Relaxed structures from a DFT study of Al on Nb's site at the top of the slip by 1/2[1-11] on (110) in Nb (Im-3m)

They can include metastable forms and reference structures, such as a clean host or a free molecule. Learned potentials proposed many of the starting structures, and made any amorphous part.

A guest at one site (AlNb107), relaxed in r2SCAN with the slip held:
108
Lattice="7.6295 -5.3949 0 1.9074 10.7897 0 -1.4305 0 21.1812" pbc="T T T"
Nb 5.721 -4.045 1.077
Nb 1.914 -1.351 1.077
Nb 4.771 -1.352 1.081
Nb 7.621 -1.346 1.085
Nb 3.817 1.345 1.077
Nb 0.954 1.352 1.074
Nb 6.678 1.35 1.091
Nb 2.852 4.047 1.088
Nb 5.718 4.049 1.083
Nb 8.588 4.047 1.081
Nb 1.911 6.743 1.093
Nb 4.769 6.741 1.089
Nb 3.819 -2.702 3.421
Nb 6.68 -2.708 3.443
Nb 0.004 -0.001 3.407
Nb 2.867 -0.006 3.431
Nb 5.722 -0.014 3.436
Nb 1.919 2.719 3.398
Nb 4.765 2.7 3.421
Nb 7.61 2.68 3.402
Nb 0.949 5.399 3.44
Nb 3.81 5.409 3.438
Nb 6.675 5.397 3.432
Nb 2.864 8.1 3.442
Nb 3.833 1.342 5.737
Nb 1.001 1.357 5.699
Nb 8.542 4.037 5.693
Nb 5.696 4.055 5.741
Nb 5.754 -4.047 5.767
Nb 1.885 -1.354 5.765
Nb 4.784 -1.353 5.762
Nb 7.639 -1.349 5.772
Nb 6.677 1.368 5.765
Nb 2.851 4.033 5.76
Nb 1.894 6.745 5.771
Nb 4.759 6.746 5.767
Al 0.001 -0.014 7.945
Nb 3.821 -2.696 8.087
Nb 6.714 -2.696 8.121
Nb 2.876 -0.085 8.069
Nb 5.757 0.039 8.123
Nb 1.889 2.584 8.099
Nb 4.766 2.704 8.084
Nb 7.646 2.811 8.096
Nb 0.947 5.398 8.132
Nb 3.772 5.367 8.122
Nb 6.667 5.478 8.07
Nb 2.829 8.086 8.112
Nb 1.395 0.047 10.475
Nb 8.136 5.362 10.476
Nb 5.246 -2.716 10.58
Nb 4.261 0.004 10.579
Nb 7.14 -0.018 10.625
Nb 3.34 2.732 10.594
Nb 6.208 2.658 10.593
Nb 0.471 2.755 10.622
Nb 2.397 5.406 10.624
Nb 5.278 5.383 10.577
Nb 1.434 8.037 10.614
Nb 4.285 8.113 10.573
Nb 6.187 -1.356 12.938
Nb 3.326 -1.341 12.911
Nb -0.487 1.334 12.898
Nb 2.379 1.35 12.919
Nb 5.238 1.348 12.932
Nb 4.308 4.045 12.93
Nb 7.157 4.045 12.918
Nb 6.205 6.74 12.915
Nb 3.349 6.753 12.938
Nb 2.388 9.456 12.895
Nb 1.434 4.045 12.951
Nb 0.479 6.741 12.952
Nb 5.242 -2.7 15.235
Nb 1.424 0.005 15.232
Nb 4.285 0.004 15.238
Nb 0.478 2.695 15.244
Nb 5.253 5.391 15.24
Nb 8.11 5.393 15.231
Nb 1.432 8.094 15.246
Nb 4.285 8.096 15.235
Nb 7.149 -0.002 15.26
Nb 3.344 2.696 15.255
Nb 6.203 2.699 15.253
Nb 2.386 5.391 15.26
Nb 3.337 -1.346 17.577
Nb 6.192 -1.343 17.591
Nb -0.476 1.351 17.583
Nb 2.383 1.352 17.588
Nb 5.245 1.352 17.598
Nb 1.425 4.046 17.597
Nb 4.294 4.045 17.601
Nb 7.156 4.042 17.591
Nb 0.478 6.742 17.601
Nb 3.339 6.739 17.593
Nb 6.203 6.74 17.581
Nb 2.387 9.439 17.582
Nb 5.244 -2.697 19.914
Nb 1.43 0 19.915
Nb 4.285 -0.004 19.928
Nb 7.148 0.003 19.932
Nb 0.473 2.7 19.925
Nb 3.335 2.697 19.931
Nb 6.202 2.699 19.935
Nb 2.386 5.399 19.936
Nb 5.249 5.393 19.925
Nb 8.11 5.394 19.919
Nb 1.437 8.092 19.926
Nb 4.293 8.089 19.923

A guest at one site (AlNb107), relaxed in r2SCAN with the slip held:
108
Lattice="7.6295 -5.3949 0 1.9074 10.7897 0 -1.4305 0 21.1812" pbc="T T T"
Nb 5.733 -4.049 1.104
Nb 4.768 -1.35 1.073
Nb 7.629 -1.354 1.096
Nb 1.91 -1.343 1.103
Nb 0.958 1.349 1.088
Nb 6.671 1.349 1.083
Nb 3.803 1.35 1.1
Nb 5.719 4.048 1.083
Nb 8.576 4.031 1.06
Nb 2.867 4.061 1.056
Nb 1.908 6.743 1.077
Nb 4.772 6.745 1.085
Nb 3.817 -2.699 3.438
Nb -0.004 -0.011 3.407
Nb 5.72 -0.001 3.436
Nb 1.91 2.707 3.403
Nb 4.77 2.701 3.422
Nb 7.641 2.714 3.429
Nb 0.952 5.393 3.416
Nb 3.803 5.381 3.426
Nb 6.676 5.391 3.425
Nb 2.862 8.094 3.42
Nb 6.702 -2.717 3.457
Nb 2.836 0.021 3.459
Nb 1.915 -1.359 5.737
Nb 4.768 -1.348 5.739
Nb 7.618 -1.339 5.737
Nb 3.838 1.349 5.745
Al 0.958 1.355 5.749
Nb 6.698 1.365 5.737
Nb 5.723 4.047 5.737
Nb 1.909 6.741 5.732
Nb 4.747 6.726 5.739
Nb 5.699 -4.044 5.752
Nb 2.826 3.992 5.75
Nb 8.616 4.096 5.754
Nb 3.819 -2.68 8.062
Nb 6.707 -2.713 8.057
Nb 0.003 -0.046 8.096
Nb 2.828 0.014 8.051
Nb 5.72 -0.01 8.059
Nb 1.906 2.737 8.104
Nb 4.775 2.698 8.088
Nb 7.641 2.704 8.071
Nb 0.951 5.402 8.089
Nb 3.803 5.39 8.073
Nb 6.668 5.399 8.091
Nb 2.864 8.081 8.086
Nb 5.247 -2.697 10.571
Nb 1.424 -0.01 10.567
Nb 4.289 0.003 10.564
Nb 7.142 0.006 10.58
Nb 0.474 2.708 10.574
Nb 3.347 2.698 10.606
Nb 6.197 2.7 10.583
Nb 2.39 5.387 10.586
Nb 5.254 5.391 10.583
Nb 8.1 5.398 10.606
Nb 1.426 8.094 10.583
Nb 4.302 8.086 10.578
Nb 3.339 -1.348 12.923
Nb 6.194 -1.343 12.926
Nb 2.378 1.342 12.933
Nb 5.237 1.348 12.927
Nb -0.477 1.355 12.933
Nb 1.428 4.047 12.924
Nb 7.155 4.041 12.934
Nb 4.293 4.052 12.936
Nb 0.477 6.74 12.925
Nb 3.343 6.744 12.926
Nb 6.207 6.747 12.932
Nb 2.387 9.436 12.928
Nb 5.245 -2.695 15.248
Nb 1.432 -0.006 15.247
Nb 4.287 0 15.246
Nb 7.147 0.006 15.24
Nb 0.474 2.701 15.246
Nb 3.336 2.699 15.248
Nb 6.198 2.699 15.248
Nb 2.383 5.395 15.244
Nb 8.112 5.393 15.249
Nb 1.433 8.087 15.248
Nb 4.296 8.088 15.244
Nb 5.249 5.395 15.252
Nb 3.339 -1.349 17.598
Nb 6.198 -1.346 17.585
Nb -0.478 1.346 17.595
Nb 5.239 1.345 17.594
Nb 2.381 1.352 17.586
Nb 4.29 4.049 17.592
Nb 7.156 4.043 17.594
Nb 1.427 4.051 17.588
Nb 0.476 6.742 17.586
Nb 3.344 6.748 17.596
Nb 6.203 6.744 17.593
Nb 2.388 9.435 17.593
Nb 5.249 -2.7 19.932
Nb 1.433 0 19.93
Nb 4.289 0.001 19.932
Nb 7.145 -0.001 19.926
Nb 0.478 2.7 19.922
Nb 3.336 2.699 19.927
Nb 6.197 2.698 19.927
Nb 2.383 5.395 19.926
Nb 5.248 5.398 19.931
Nb 8.108 5.391 19.927
Nb 1.432 8.091 19.932
Nb 4.295 8.092 19.937

A guest at one site (AlNb107), relaxed in r2SCAN with the slip held:
108
Lattice="7.6295 -5.3949 0 1.9074 10.7897 0 -1.4305 0 21.1812" pbc="T T T"
Nb 5.752 -4.062 1.113
Nb 4.769 -1.351 1.1
Nb 1.882 -1.337 1.114
Nb 7.63 -1.346 1.079
Nb 3.816 1.346 1.082
Nb 0.962 1.354 1.065
Nb 6.682 1.365 1.087
Nb 2.85 4.034 1.086
Nb 5.719 4.049 1.084
Nb 8.575 4.039 1.064
Nb 1.906 6.743 1.08
Nb 4.771 6.746 1.101
Nb 3.815 -2.699 3.419
Nb 6.68 -2.68 3.419
Al -0.003 -0.003 3.408
Nb 2.876 0.003 3.418
Nb 5.738 0.018 3.423
Nb 1.888 2.665 3.422
Nb 4.768 2.697 3.427
Nb 7.649 2.732 3.424
Nb 0.953 5.396 3.425
Nb 3.798 5.378 3.421
Nb 6.66 5.391 3.422
Nb 2.86 8.076 3.421
Nb 5.746 -4.061 5.705
Nb 4.777 -1.352 5.716
Nb 7.636 -1.355 5.742
Nb 1.884 -1.334 5.709
Nb 3.817 1.345 5.741
Nb 0.961 1.351 5.747
Nb 6.686 1.361 5.737
Nb 2.85 4.032 5.737
Nb 5.719 4.049 5.742
Nb 4.762 6.746 5.716
Nb 1.902 6.751 5.744
Nb 8.576 4.046 5.751
Nb 3.815 -2.697 8.079
Nb 6.684 -2.707 8.067
Nb 0 -0.002 8.076
Nb 2.859 -0.011 8.059
Nb 5.726 -0.009 8.078
Nb 1.924 2.697 8.108
Nb 4.769 2.697 8.086
Nb 7.611 2.7 8.108
Nb 0.953 5.396 8.087
Nb 3.814 5.404 8.078
Nb 6.679 5.406 8.059
Nb 2.849 8.098 8.067
Nb 5.243 -2.697 10.576
Nb 1.427 0.004 10.582
Nb 4.284 0.003 10.575
Nb 7.149 -0.003 10.588
Nb 0.469 2.699 10.587
Nb 3.34 2.703 10.592
Nb 6.201 2.69 10.591
Nb 2.388 5.396 10.586
Nb 5.253 5.391 10.576
Nb 8.106 5.393 10.581
Nb 1.441 8.092 10.59
Nb 4.292 8.092 10.571
Nb 3.336 -1.347 12.928
Nb 6.193 -1.345 12.929
Nb -0.481 1.35 12.931
Nb 2.381 1.348 12.929
Nb 5.245 1.35 12.93
Nb 1.43 4.045 12.934
Nb 4.292 4.048 12.931
Nb 7.158 4.045 12.933
Nb 0.481 6.74 12.935
Nb 3.343 6.743 12.928
Nb 6.197 6.744 12.929
Nb 2.389 9.439 12.929
Nb 5.241 -2.692 15.245
Nb 1.428 0.002 15.244
Nb 4.285 0.001 15.249
Nb 7.151 0.001 15.249
Nb 0.473 2.701 15.246
Nb 3.338 2.698 15.247
Nb 5.249 5.392 15.247
Nb 8.107 5.394 15.249
Nb 1.434 8.087 15.247
Nb 6.203 2.697 15.251
Nb 2.389 5.393 15.255
Nb 4.293 8.09 15.252
Nb 3.337 -1.348 17.598
Nb 6.191 -1.348 17.598
Nb 2.383 1.344 17.595
Nb -0.476 1.35 17.587
Nb 5.245 1.354 17.597
Nb 1.427 4.041 17.598
Nb 7.155 4.046 17.594
Nb 4.293 4.053 17.598
Nb 0.481 6.743 17.599
Nb 3.34 6.741 17.6
Nb 6.199 6.747 17.595
Nb 2.387 9.437 17.595
Nb 5.249 -2.704 19.946
Nb 1.424 -0.004 19.946
Nb 4.287 0.001 19.937
Nb 7.148 0.002 19.927
Nb 0.485 2.706 19.904
Nb 3.335 2.699 19.925
Nb 6.189 2.691 19.904
Nb 2.384 5.395 19.938
Nb 5.256 5.398 19.948
Nb 8.111 5.394 19.93
Nb 1.431 8.097 19.947
Nb 4.293 8.09 19.925

A guest at one site (AlNb107), relaxed in r2SCAN with the slip held:
108
Lattice="7.6295 -5.3949 0 1.9074 10.7897 0 -1.4305 0 21.1812" pbc="T T T"
Nb 5.7 -4.043 1.081
Nb 1.908 -1.372 1.078
Nb 4.768 -1.347 1.081
Nb 7.627 -1.326 1.076
Al 0.954 1.35 1.087
Nb 3.836 1.349 1.075
Nb 6.694 1.37 1.082
Nb 2.836 4.007 1.08
Nb 5.724 4.046 1.078
Nb 8.608 4.083 1.081
Nb 1.907 6.741 1.078
Nb 4.751 6.722 1.08
Nb 3.813 -2.694 3.404
Nb 6.695 -2.711 3.389
Nb -0.008 -0.005 3.434
Nb 2.837 0.017 3.388
Nb 5.722 -0.001 3.403
Nb 1.914 2.701 3.438
Nb 4.773 2.698 3.42
Nb 7.642 2.709 3.418
Nb 0.953 5.393 3.423
Nb 3.806 5.381 3.415
Nb 6.676 5.397 3.423
Nb 2.862 8.091 3.423
Nb 5.728 -4.045 5.721
Nb 7.627 -1.356 5.721
Nb 1.908 -1.343 5.723
Nb 4.767 -1.349 5.743
Nb 0.95 1.349 5.732
Nb 6.674 1.349 5.73
Nb 3.811 1.351 5.718
Nb 5.724 4.047 5.741
Nb 1.908 6.741 5.74
Nb 4.771 6.742 5.73
Nb 8.578 4.037 5.76
Nb 2.869 4.056 5.758
Nb 3.816 -2.694 8.082
Nb 6.678 -2.7 8.081
Nb 0.003 -0.007 8.086
Nb 2.861 0.003 8.078
Nb 5.717 -0.004 8.08
Nb 1.907 2.704 8.084
Nb 4.768 2.696 8.082
Nb 7.63 2.701 8.083
Nb 0.943 5.399 8.08
Nb 3.814 5.392 8.082
Nb 6.677 5.394 8.084
Nb 2.87 8.088 8.08
Nb 5.245 -2.695 10.585
Nb 1.432 -0.002 10.586
Nb 4.287 -0.001 10.586
Nb 7.15 0.003 10.582
Nb 0.474 2.701 10.586
Nb 3.339 2.696 10.585
Nb 6.198 2.699 10.586
Nb 2.386 5.394 10.583
Nb 5.249 5.394 10.587
Nb 8.109 5.396 10.59
Nb 1.431 8.092 10.584
Nb 4.293 8.088 10.584
Nb 3.337 -1.349 12.937
Nb 6.198 -1.347 12.93
Nb -0.477 1.35 12.937
Nb 2.382 1.35 12.929
Nb 5.24 1.346 12.933
Nb 1.43 4.048 12.928
Nb 4.292 4.047 12.93
Nb 7.155 4.044 12.934
Nb 0.476 6.742 12.928
Nb 3.343 6.746 12.934
Nb 6.202 6.743 12.932
Nb 2.385 9.439 12.931
Nb 0.479 2.701 15.247
Nb 2.383 5.393 15.249
Nb 5.247 -2.698 15.255
Nb 1.431 -0.002 15.252
Nb 4.29 0.001 15.253
Nb 7.146 0.001 15.251
Nb 3.337 2.697 15.251
Nb 6.198 2.701 15.251
Nb 5.247 5.399 15.253
Nb 8.108 5.392 15.252
Nb 1.433 8.09 15.252
Nb 4.293 8.09 15.255
Nb 6.2 -1.353 17.613
Nb 3.341 -1.35 17.588
Nb -0.471 1.347 17.599
Nb 2.374 1.346 17.614
Nb 5.238 1.351 17.6
Nb 4.289 4.048 17.59
Nb 7.144 4.034 17.572
Nb 1.437 4.057 17.568
Nb 0.474 6.744 17.589
Nb 3.34 6.744 17.599
Nb 6.211 6.745 17.614
Nb 2.387 9.446 17.612
Nb 4.292 -0.002 19.947
Nb 7.152 0.002 19.921
Nb 0.484 2.7 19.915
Nb 3.338 2.697 19.924
Nb 6.205 2.712 19.933
Nb 2.374 5.383 19.93
Nb 5.243 5.396 19.926
Nb 8.101 5.389 19.913
Nb 1.429 8.093 19.922
Nb 4.292 8.094 19.947
Nb 5.271 -2.713 19.962
Nb 1.409 0.013 19.963

A guest at one site (AlNb107), relaxed in r2SCAN with the slip held:
108
Lattice="7.6295 -5.3949 0 1.9074 10.7897 0 -1.4305 0 21.1812" pbc="T T T"
Nb 4.743 -1.333 1.042
Nb 0.98 1.335 1.039
Nb 5.723 -4.042 1.062
Nb 1.898 -1.354 1.092
Nb 7.628 -1.353 1.058
Nb 6.68 1.346 1.08
Nb 3.825 1.355 1.094
Nb 2.861 4.048 1.081
Nb 5.712 4.029 1.075
Nb 8.579 4.047 1.082
Nb 4.768 6.743 1.084
Nb 1.917 6.758 1.075
Nb 3.813 -2.691 3.404
Nb 6.676 -2.699 3.425
Nb 0.008 0.002 3.403
Nb 2.859 0 3.415
Nb 5.713 -0.003 3.4
Nb 1.908 2.693 3.401
Nb 4.776 2.707 3.442
Nb 7.631 2.696 3.426
Nb 0.952 5.394 3.413
Nb 3.815 5.396 3.423
Nb 6.679 5.395 3.416
Nb 2.855 8.084 3.443
Nb 5.722 -4.048 5.736
Nb 1.907 -1.348 5.741
Nb 4.767 -1.35 5.732
Nb 7.628 -1.349 5.731
Nb 3.813 1.349 5.738
Nb 6.675 1.344 5.735
Nb 0.951 1.351 5.734
Nb 2.858 4.048 5.734
Nb 5.723 4.044 5.737
Nb 8.584 4.048 5.74
Nb 1.91 6.746 5.738
Nb 4.776 6.745 5.738
Nb 3.817 -2.698 8.087
Nb 6.674 -2.698 8.08
Nb 0.004 -0.002 8.088
Nb 2.861 0.003 8.082
Nb 5.72 0.003 8.082
Nb 1.904 2.702 8.083
Nb 4.765 2.697 8.082
Nb 7.629 2.696 8.088
Nb 0.951 5.394 8.08
Nb 3.817 5.394 8.086
Nb 6.681 5.394 8.086
Nb 2.863 8.09 8.085
Nb 5.247 -2.697 10.591
Nb 1.431 -0.003 10.589
Nb 4.288 0.002 10.582
Nb 7.148 0.001 10.585
Nb 0.475 2.698 10.583
Nb 3.336 2.699 10.586
Nb 6.2 2.699 10.583
Nb 2.382 5.396 10.584
Nb 5.248 5.395 10.591
Nb 8.108 5.392 10.589
Nb 1.434 8.093 10.589
Nb 4.295 8.088 10.588
Nb 3.34 -1.351 12.937
Nb 6.199 -1.346 12.935
Nb -0.476 1.35 12.939
Nb 2.384 1.348 12.93
Nb 5.245 1.347 12.931
Nb 1.423 4.045 12.933
Nb 4.289 4.043 12.932
Nb 7.153 4.051 12.936
Nb 0.476 6.746 12.934
Nb 3.341 6.742 12.937
Nb 6.201 6.744 12.939
Nb 2.386 9.44 12.933
Nb 5.245 -2.696 15.246
Nb 3.344 2.705 15.227
Nb 6.197 2.699 15.245
Nb 2.384 5.393 15.248
Nb 1.423 8.083 15.229
Nb 1.433 0 15.255
Nb 4.284 -0.002 15.268
Nb 7.149 0 15.255
Nb 0.479 2.691 15.267
Nb 5.247 5.396 15.257
Nb 8.115 5.398 15.271
Nb 4.291 8.097 15.27
Nb 6.198 -1.353 17.609
Nb 3.312 -1.335 17.632
Nb -0.451 1.333 17.629
Nb 5.249 1.347 17.589
Nb 2.393 1.354 17.579
Nb 1.431 4.046 17.587
Nb 4.282 4.032 17.596
Nb 7.149 4.049 17.59
Nb 3.338 6.742 17.59
Nb 6.2 6.748 17.613
Nb 0.487 6.76 17.596
Nb 2.374 9.435 17.577
Nb 5.245 -2.697 19.926
Al 1.431 0 19.926
Nb 4.316 0.001 19.923
Nb 7.171 0.019 19.923
Nb 0.478 2.723 19.925
Nb 3.315 2.659 19.925
Nb 6.199 2.697 19.926
Nb 2.384 5.395 19.926
Nb 5.227 5.376 19.929
Nb 8.082 5.394 19.929
Nb 1.454 8.131 19.927
Nb 4.29 8.067 19.927
